Relaxed structures: Fm-3m BaF2(110) on Pnnm RuSb2(010)

3 cells of BaF2(110) on 4 of RuSb2(010), with [001] along [100]; the film is strained by −1.9% and −3.2% in the plane and +2.5% along its normal. The learned potential PET-MAD placed the film on the substrate, for up to three pairs of terminations. DFT then relaxed up to 6 Å on each side of the interface, with the rest of the substrate held and the rest of the film rigid, and the same atoms of each slab alone.

The interface (27 Ba, 54 F, 28 Ru and 56 Sb atoms), relaxed in r2SCAN+rVV10:
165
Lattice="0 5.9599 0 -12.8049 0 0 0 0 56" pbc="T T F"
Sb -11.205 4.1 6.864
Sb -8.004 4.1 6.864
Sb -4.803 4.1 6.864
Sb -1.602 4.1 6.864
Ru -9.602 5.875 8.002
Ru -6.401 5.875 8.002
Ru -3.2 5.875 8.002
Ru 0.001 5.875 8.002
Sb -11.202 1.877 8.778
Sb -8 1.877 8.778
Sb -4.799 1.877 8.778
Sb -1.598 1.877 8.778
Sb -9.605 4.862 10.306
Sb -6.404 4.862 10.306
Sb -3.203 4.862 10.306
Sb -0.002 4.862 10.306
Ru -11.207 2.97 11.22
Ru -8.006 2.97 11.22
Ru -4.805 2.97 11.22
Ru -1.604 2.97 11.22
Sb -9.604 1.085 12.172
Sb -6.403 1.085 12.172
Sb -3.201 1.085 12.172
Sb 0 1.085 12.172
Sb -11.204 4.065 13.625
Sb -8.003 4.065 13.625
Sb -4.802 4.065 13.625
Sb -1.601 4.065 13.625
Ru -9.604 0 14.573
Ru -6.403 0 14.573
Ru -3.201 0 14.573
Ru 0 0 14.573
Sb -11.204 1.895 15.521
Sb -8.003 1.895 15.521
Sb -4.802 1.895 15.521
Sb -1.601 1.895 15.521
Sb -9.604 4.875 16.973
Sb -6.403 4.875 16.973
Sb -3.201 4.875 16.973
Sb 0 4.875 16.973
Ru -11.204 2.98 17.921
Ru -8.003 2.98 17.921
Ru -4.802 2.98 17.921
Ru -1.601 2.98 17.921
Sb -9.604 1.085 18.869
Sb -6.403 1.085 18.869
Sb -3.201 1.085 18.869
Sb 0 1.085 18.869
Sb -11.204 4.065 20.321
Sb -8.003 4.065 20.321
Sb -4.802 4.065 20.321
Sb -1.601 4.065 20.321
Ru -9.604 0 21.269
Ru -6.403 0 21.269
Ru -3.201 0 21.269
Ru 0 0 21.269
Sb -11.204 1.895 22.217
Sb -8.003 1.895 22.217
Sb -4.802 1.895 22.217
Sb -1.601 1.895 22.217
Sb -9.604 4.875 23.669
Sb -6.403 4.875 23.669
Sb -3.201 4.875 23.669
Sb 0 4.875 23.669
Ru -7.999 2.996 24.624
Ru -4.802 2.998 24.627
Ru -1.604 2.996 24.624
Ru -11.204 2.985 24.656
Sb -9.575 1.102 25.528
Sb -6.394 1.11 25.543
Sb -3.21 1.11 25.543
Sb -0.028 1.102 25.528
Sb -7.989 4.072 27.046
Sb -4.801 4.095 27.043
Sb -1.614 4.072 27.045
Sb -11.204 4.196 26.991
Ru -6.415 0.094 27.849
Ru -3.188 0.094 27.849
Ru -9.545 0.07 27.855
Ru -0.058 0.07 27.855
Sb -11.204 1.857 28.639
Sb -7.997 1.841 29.037
Sb -1.605 1.841 29.037
Sb -4.801 1.869 28.989
F -11.203 2.76 30.585
Ba -8.996 4.597 31.307
Ba -0.598 4.597 31.308
F -6.959 0.138 31.365
F -2.636 0.138 31.365
Ba -4.797 4.658 31.431
F -11.2 5.833 31.515
F -6.887 3.272 31.627
F -2.707 3.272 31.628
F -9.183 3.118 33.448
F -0.412 3.118 33.449
F -9.044 0.034 33.537
F -0.55 0.033 33.536
Ba -11.2 1.507 33.519
Ba -6.936 1.608 33.547
Ba -2.658 1.608 33.547
F -4.797 0.1 33.601
F -4.797 3.135 33.615
F -11.199 0.119 35.749
F -6.949 0.114 35.793
F -2.645 0.114 35.793
F -11.199 3.005 35.761
F -6.955 3.041 35.791
F -2.639 3.041 35.791
Ba -9.07 4.545 35.77
Ba -0.523 4.544 35.77
Ba -4.797 4.564 35.8
F -9.065 0.049 38.013
F -4.797 0.049 38.013
F -0.528 0.049 38.013
Ba -11.199 1.57 38.013
Ba -6.931 1.57 38.013
Ba -2.663 1.57 38.013
F -9.065 3.092 38.013
F -4.797 3.092 38.013
F -0.528 3.092 38.013
F -11.199 0.112 40.243
F -6.931 0.112 40.243
F -2.662 0.112 40.243
F -11.199 3.028 40.243
F -6.931 3.028 40.243
F -2.662 3.028 40.243
Ba -9.065 4.55 40.243
Ba -4.797 4.55 40.243
Ba -0.528 4.55 40.243
F -9.065 0.049 42.472
F -4.797 0.049 42.472
F -0.528 0.049 42.472
Ba -11.199 1.57 42.472
Ba -6.931 1.57 42.472
Ba -2.663 1.57 42.472
F -9.065 3.092 42.472
F -4.797 3.092 42.472
F -0.528 3.092 42.472
F -11.2 0.116 44.719
F -6.932 0.116 44.719
F -2.663 0.116 44.719
F -11.199 3.024 44.72
F -6.93 3.024 44.72
F -2.662 3.024 44.72
Ba -9.067 4.55 44.695
Ba -4.799 4.55 44.695
Ba -0.53 4.55 44.695
F -9.066 0.038 46.938
F -4.798 0.038 46.938
F -0.529 0.038 46.938
F -9.067 3.103 46.939
F -4.799 3.103 46.939
F -0.531 3.103 46.939
Ba -11.202 1.571 46.999
Ba -6.934 1.571 46.999
Ba -2.666 1.571 46.999
F -11.2 0.019 49.13
F -6.931 0.019 49.13
F -2.663 0.019 49.13
F -11.199 3.116 49.14
F -6.931 3.116 49.14
F -2.662 3.116 49.14
Ba -9.067 4.549 49.06
Ba -4.798 4.549 49.06
Ba -0.53 4.549 49.06

The strained slab of Fm-3m BaF2(110) alone (27 Ba and 54 F atoms), relaxed in r2SCAN+rVV10:
81
Lattice="0 5.9599 0 -12.8049 0 0 0 0 32" pbc="T T F"
F -11.198 0.028 7.113
F -6.93 0.028 7.113
F -2.662 0.028 7.113
F -11.197 3.126 7.103
F -6.929 3.126 7.103
F -2.66 3.126 7.103
Ba -9.065 4.559 7.182
Ba -4.796 4.559 7.182
Ba -0.528 4.559 7.182
Ba -11.2 1.58 9.244
Ba -6.932 1.58 9.244
Ba -2.664 1.58 9.244
F -9.064 0.047 9.304
F -4.795 0.047 9.304
F -0.527 0.047 9.304
F -9.065 3.113 9.304
F -4.797 3.113 9.304
F -0.529 3.113 9.304
F -11.198 0.126 11.524
F -6.93 0.126 11.524
F -2.661 0.126 11.524
F -11.197 3.034 11.523
F -6.928 3.034 11.523
F -2.66 3.034 11.523
Ba -9.065 4.56 11.547
Ba -4.797 4.56 11.547
Ba -0.528 4.56 11.547
F -9.063 0.058 13.77
F -4.795 0.058 13.77
F -0.526 0.058 13.77
Ba -11.197 1.58 13.77
Ba -6.929 1.58 13.77
Ba -2.661 1.58 13.77
F -9.063 3.102 13.77
F -4.795 3.102 13.77
F -0.526 3.102 13.77
F -11.197 0.122 16
F -6.929 0.122 16
F -2.66 0.122 16
F -11.197 3.038 16
F -6.929 3.038 16
F -2.66 3.038 16
Ba -9.063 4.559 16
Ba -4.795 4.559 16
Ba -0.527 4.559 16
F -9.063 0.058 18.229
F -4.795 0.058 18.229
F -0.526 0.058 18.229
Ba -11.197 1.58 18.229
Ba -6.929 1.58 18.229
Ba -2.661 1.58 18.229
F -9.063 3.102 18.229
F -4.795 3.102 18.229
F -0.526 3.102 18.229
F -11.198 0.126 20.476
F -6.93 0.126 20.476
F -2.662 0.126 20.476
F -11.197 3.034 20.477
F -6.928 3.034 20.477
F -2.66 3.034 20.477
Ba -9.065 4.56 20.452
Ba -4.797 4.56 20.452
Ba -0.528 4.56 20.452
F -9.064 0.047 22.695
F -4.796 0.047 22.695
F -0.527 0.047 22.695
F -9.065 3.112 22.695
F -4.797 3.112 22.695
F -0.529 3.112 22.695
Ba -11.2 1.58 22.756
Ba -6.932 1.58 22.756
Ba -2.664 1.58 22.756
Ba -9.065 4.558 24.817
Ba -4.796 4.558 24.817
Ba -0.528 4.558 24.817
F -11.198 0.028 24.887
F -6.929 0.028 24.887
F -2.661 0.028 24.887
F -11.197 3.125 24.897
F -6.929 3.125 24.897
F -2.66 3.125 24.897
